Relaxed point defects in Ca5P8 (C2/m)

Each is one defect in a periodic cell, named by the atoms that it adds and removes. Nearby atoms may have rearranged, and its site needn't be the most stable one. Unless it was free, the lattice is the bulk crystal's, which may come from another functional.

One Ca vacancy (Ca39P64, charge -2), relaxed in r2SCAN:
103
Lattice="-13.8222 0 0.0039 2.3357 11.901 -7.1131 2.3357 -11.901 -7.1131" pbc="T T T"
P -1.001 -1.812 -12.361
P -4.782 0 -12.375
P 2.096 0 -12.379
P -1.001 1.812 -12.362
P -7.877 -1.83 -12.334
P -7.877 1.83 -12.334
P -6.889 0 -11.853
P 0.055 0 -11.804
Ca -6.864 -3.966 -10.669
Ca 0.053 -3.989 -10.667
Ca -3.421 -1.964 -10.676
Ca -10.301 -1.941 -10.705
Ca -10.301 1.941 -10.705
Ca -3.422 1.963 -10.676
Ca -6.863 3.966 -10.668
Ca 0.054 3.989 -10.667
P -10.337 -5.958 -9.503
P -3.424 -5.951 -9.507
P -6.869 -0.001 -9.527
P 0.01 -0.001 -9.5
P -10.337 5.958 -9.503
P -3.424 5.951 -9.506
P -9.271 -7.76 -8.966
P -2.369 -7.754 -8.963
P -9.292 -4.143 -8.958
P -2.37 -4.141 -8.962
P 1.078 -1.81 -8.96
P 1.078 1.809 -8.96
P -9.292 4.142 -8.958
P -2.37 4.14 -8.961
P -9.272 7.759 -8.966
P -2.368 7.753 -8.963
P -5.499 -5.951 -8.946
P 1.417 -5.974 -8.94
P -5.819 -1.812 -8.946
P -8.946 0 -8.938
P -2.063 0 -8.933
P -5.819 1.811 -8.947
P -5.498 5.951 -8.946
P 1.417 5.974 -8.94
Ca -8.073 -9.866 -7.108
Ca -1.078 -9.866 -7.115
Ca 2.335 -8.204 -7.113
Ca -4.576 -8.055 -7.112
Ca -8.047 -5.96 -7.106
Ca -1.104 -5.96 -7.118
Ca -4.575 -3.857 -7.112
Ca 2.336 -3.879 -7.113
Ca -8.03 -2.079 -7.118
Ca -1.122 -2.078 -7.105
Ca -4.576 0 -7.112
Ca 2.335 0 -7.114
Ca -8.029 2.078 -7.118
Ca -1.121 2.078 -7.105
Ca -4.576 3.857 -7.111
Ca 2.335 3.878 -7.114
Ca -8.047 5.959 -7.106
Ca -1.105 5.959 -7.117
Ca -4.575 8.055 -7.111
Ca 2.336 8.203 -7.114
Ca -8.074 9.866 -7.108
Ca -1.078 9.866 -7.115
P -6.783 -7.753 -5.26
P 0.12 -7.759 -5.257
P -10.568 -5.974 -5.283
P -3.653 -5.951 -5.278
P -6.781 -4.14 -5.262
P 0.14 -4.143 -5.266
P -10.23 -1.809 -5.263
P -3.332 -1.811 -5.277
P -7.088 -0.001 -5.29
P -0.206 0 -5.284
P -10.23 1.809 -5.264
P -3.332 1.811 -5.277
P -6.781 4.14 -5.261
P 0.14 4.142 -5.265
P -10.568 5.973 -5.283
P -3.653 5.95 -5.277
P -6.783 7.753 -5.261
P 0.12 7.759 -5.257
P -5.727 -5.951 -4.717
P 1.186 -5.958 -4.72
P -9.162 0 -4.723
P -2.283 0 -4.696
P -5.727 5.951 -4.717
P 1.186 5.958 -4.72
Ca -9.205 -3.989 -3.557
Ca -2.288 -3.967 -3.555
Ca -9.205 3.989 -3.556
Ca -2.287 3.966 -3.554
Ca -5.729 -1.964 -3.547
Ca 1.15 -1.941 -3.518
Ca 1.15 1.941 -3.518
Ca -5.729 1.963 -3.547
P -9.206 -0.001 -2.419
P -2.262 0 -2.37
P -8.15 -1.812 -1.861
P -1.274 -1.831 -1.889
P -8.15 1.812 -1.862
P -1.274 1.83 -1.889
P -11.247 0 -1.844
P -4.37 0 -1.848
Ca -6.911 0 0.002
